Relaxed point defects in BeCd3Te4 (Pmn21)

Each is one defect in a periodic cell, named by the atoms that it adds and removes. Nearby atoms may have rearranged, and its site needn't be the most stable one. Unless it was free, the lattice is the bulk crystal's, which may come from another functional.

One interstitial H atom (Be6Cd18HTe24, charge +1), loosely relaxed in r2SCAN+rVV10:
49
Lattice="0 7.6736 -7.3099 8.852 0 -7.3099 -8.852 -7.6736 -7.3099" pbc="T T T"
Te 0.053 -1.406 -19.528
Te 2.759 2.588 -19.226
H 1.395 1.817 -18.597
Cd -0.631 0.852 -18.106
Te -1.991 -2.474 -15.465
Te -0.001 -6.685 -15.45
Te 2.043 -2.455 -15.446
Te 0.051 0.989 -15.426
Te 6.851 5.193 -15.439
Cd -2.215 -5.161 -14.672
Cd -4.412 -1.226 -14.651
Be 0.019 -1.341 -14.645
Cd -2.183 2.5 -14.592
Cd 2.281 2.54 -14.628
Te 0.008 -1.398 -12.201
Te -2.532 -5.153 -11.865
Te -4.393 -1.031 -11.831
Te 4.486 -1.013 -11.817
Te -2.314 2.446 -11.789
Te 2.431 2.429 -11.824
Te 6.445 2.443 -11.809
Te 4.444 6.652 -11.811
Be -4.486 -6.382 -11.016
Cd 0.068 1.139 -10.961
Be -4.261 1.232 -10.97
Be 4.435 1.298 -11.008
Cd 2.24 5.117 -10.959
Cd 6.632 5.103 -10.963
Cd -6.576 -2.547 -10.929
Cd -2.208 -2.517 -10.894
Cd 2.251 -2.395 -10.9
Te -4.39 -6.359 -8.567
Te -4.391 1.306 -8.551
Te 4.406 1.332 -8.563
Te 0.029 0.985 -8.153
Te 2.028 5.205 -8.151
Te -1.982 -2.495 -8.114
Te 2.037 -2.459 -8.131
Cd -6.643 -5.168 -7.452
Be 0.013 6.349 -7.363
Be 0.02 -1.313 -7.327
Cd -4.386 -1.224 -7.316
Cd 4.456 -1.193 -7.315
Cd -2.168 2.505 -7.3
Cd 2.211 2.525 -7.287
Te 0.034 -1.361 -4.887
Te 2.369 2.443 -4.476
Cd -0.027 1.169 -3.659
Cd -2.175 -2.537 -3.617

One interstitial H atom (Be12Cd36HTe48, charge -1), relaxed in r2SCAN+rVV10:
97
Lattice="8.852 7.6736 -7.3099 -8.852 7.6736 -7.3099 0 15.3472 7.3099" pbc="T T T"
Te -0.001 14.004 -12.16
Cd -0.002 16.566 -10.96
Cd -2.235 12.841 -10.906
Cd 2.23 12.839 -10.904
Te -4.449 9.017 -8.496
Te 4.456 9.025 -8.495
Te 0.005 8.67 -8.114
Te -2.026 12.886 -8.095
Te 2.021 12.887 -8.096
Te 0.003 16.329 -8.129
Te -2.027 20.545 -8.064
Te 2.022 20.545 -8.065
Te 0.001 23.99 -8.145
Cd -6.706 10.224 -7.252
Cd -2.215 10.194 -7.268
Cd 2.222 10.194 -7.269
Be -0.002 14.027 -7.303
Cd -4.426 14.185 -7.255
Cd 4.415 14.187 -7.26
Cd -2.203 17.848 -7.262
Cd 2.204 17.85 -7.26
Be -0.001 21.697 -7.289
Be 0 29.36 -7.308
Cd 6.72 10.237 -7.249
Te -0.003 6.39 -4.851
Te -0.004 13.973 -4.851
Te -0.003 21.67 -4.835
Te -4.423 6.68 -4.46
Te 4.414 6.681 -4.46
Te -2.412 10.131 -4.455
Te 2.405 10.132 -4.454
Te -6.437 17.815 -4.49
Te 6.429 17.818 -4.493
Te -4.428 22.038 -4.46
Te 4.422 22.038 -4.46
Te -6.428 10.128 -4.445
Te 6.422 10.129 -4.444
Te -4.464 14.348 -4.442
Te 4.449 14.349 -4.446
Te -2.407 17.792 -4.447
Te 2.403 17.796 -4.446
Te -2.408 25.491 -4.441
Te 2.406 25.491 -4.438
Be -4.441 16.657 -3.652
Be 4.435 16.657 -3.652
Cd -2.202 5.145 -3.645
Cd 2.191 5.144 -3.639
Be -4.426 8.99 -3.632
Be 4.42 8.99 -3.631
Cd -6.672 12.8 -3.564
Cd -2.254 12.815 -3.618
Cd 2.243 12.816 -3.614
Cd 6.657 12.802 -3.564
Cd -0.001 16.506 -3.637
Cd -6.618 20.48 -3.602
Cd -2.238 20.486 -3.605
Cd 2.232 20.487 -3.602
Cd 6.612 20.482 -3.605
Cd 0 24.212 -3.616
Be -4.425 24.338 -3.63
Be 4.424 24.338 -3.629
Cd -0.002 8.926 -3.509
Te -4.401 9.046 -1.18
Te 4.396 9.043 -1.18
Te -4.44 16.704 -1.197
Te 4.437 16.704 -1.198
Te 0.004 0.941 -0.84
Te -2.094 5.209 -0.847
Te 2.082 5.202 -0.839
Te -0.002 8.554 -0.765
Te -2.024 12.894 -0.806
Te 2.022 12.895 -0.804
Te 0.005 16.332 -0.815
Te -6.83 20.538 -0.793
Te -2.017 20.549 -0.789
Te 6.827 20.54 -0.793
Te 2.016 20.552 -0.789
Cd -2.089 10.189 -0.016
Cd 2.085 10.189 -0.015
Be -0.001 14.025 -0.004
Cd -4.427 14.167 0.032
Cd 4.423 14.169 0.032
Cd -2.197 17.861 0.045
Cd 2.2 17.863 0.046
Be 0 21.712 0.015
Cd -4.425 21.835 0.032
Cd 4.423 21.841 0.031
Cd -6.675 17.853 0.06
Cd 6.675 17.855 0.058
Be -0.009 5.003 0.463
H -0.012 3.712 0.975
Te -0.007 6.325 2.521
Te -0.002 13.965 2.451
Te -2.404 17.799 2.853
Te 2.402 17.798 2.855
Cd -0.004 8.919 3.647
Cd -0.001 16.506 3.666

One interstitial H atom (Be12Cd36HTe48, atomic moments summing to 0.5 μB), relaxed in r2SCAN+rVV10:
97
Lattice="8.852 7.6736 -7.3099 -8.852 7.6736 -7.3099 0 15.3472 7.3099" pbc="T T T"
Te -0.013 13.936 -12.173
H 1.208 17.391 -11.376
Cd -2.244 12.794 -10.923
Cd 2.246 12.847 -10.924
Cd -0.3 16.434 -10.896
Te -4.375 9.008 -8.557
Te 4.433 9.024 -8.531
Te 0.022 8.645 -8.146
Te -2.019 12.863 -8.112
Te 2.03 12.885 -8.114
Te -0.04 16.297 -8.089
Te 2.031 20.546 -8.11
Te -2.008 20.554 -8.121
Te 0.017 24.003 -8.142
Cd -6.62 10.216 -7.411
Cd -2.171 10.181 -7.262
Cd 2.207 10.198 -7.285
Cd 6.649 10.207 -7.29
Be -0.001 14.002 -7.29
Cd -4.409 14.164 -7.291
Cd 4.439 14.168 -7.314
Cd 2.18 17.84 -7.319
Cd -2.212 17.876 -7.259
Be 0.01 21.703 -7.318
Be 0.006 29.366 -7.306
Te 0.011 6.28 -4.871
Te 0.017 21.675 -4.866
Te 0.02 13.983 -4.843
Te -5.9 10.445 -4.693
Te -4.408 6.709 -4.487
Te 4.432 6.69 -4.488
Te 2.395 10.14 -4.474
Te 6.311 10.17 -4.498
Te -4.358 14.434 -4.482
Te 4.432 14.373 -4.495
Te -6.442 17.814 -4.451
Te 2.417 17.807 -4.496
Te 6.46 17.809 -4.466
Te -4.422 22.026 -4.498
Te 4.425 22.041 -4.488
Te -2.397 25.47 -4.49
Te 2.419 25.502 -4.462
Te -2.242 10.126 -4.448
Te -2.383 17.845 -4.45
Be -4.252 9 -3.671
Be 4.368 8.988 -3.661
Cd 0.015 16.535 -3.655
Be 4.431 16.672 -3.674
Be -4.404 24.322 -3.689
Be 4.43 24.341 -3.669
Cd -2.227 5.143 -3.622
Cd 2.251 5.134 -3.646
Cd 0.09 8.796 -3.605
Cd -2.212 12.823 -3.608
Cd 2.253 12.819 -3.612
Cd 6.615 12.826 -3.614
Cd -6.563 12.952 -3.585
Be -4.399 16.714 -3.649
Cd -6.615 20.501 -3.616
Cd -2.215 20.522 -3.615
Cd 2.241 20.483 -3.635
Cd 6.621 20.501 -3.631
Cd 0.015 24.215 -3.649
Te -4.41 9.037 -1.232
Te 4.419 9.028 -1.209
Te -4.417 16.712 -1.199
Te 4.432 16.708 -1.22
Te 0.01 0.989 -0.785
Te -2.005 5.217 -0.815
Te 2.036 5.245 -0.842
Te 0.01 8.653 -0.79
Te -2.007 12.885 -0.802
Te 2.034 12.883 -0.804
Te 0.013 16.332 -0.832
Te 2.038 20.547 -0.821
Te -6.819 20.565 -0.805
Te -2.003 20.553 -0.807
Te 6.84 20.563 -0.825
Be 0.015 6.352 0.004
Cd -2.192 10.202 0.035
Be 0.015 14.035 -0.002
Cd -4.413 14.166 0.008
Cd 4.442 14.168 -0.003
Cd -6.649 17.88 0.038
Cd -2.178 17.87 0.038
Cd 2.204 17.869 0.037
Cd 6.67 17.876 0.014
Be 0.021 21.694 -0.012
Cd -4.406 21.835 0.009
Cd 4.434 21.836 0.007
Cd 2.207 10.205 0.051
Te 0.013 6.284 2.454
Te 0.006 13.997 2.453
Te -2.394 17.806 2.849
Te 2.417 17.792 2.849
Cd 0.006 8.842 3.661
Cd 0.005 16.529 3.688
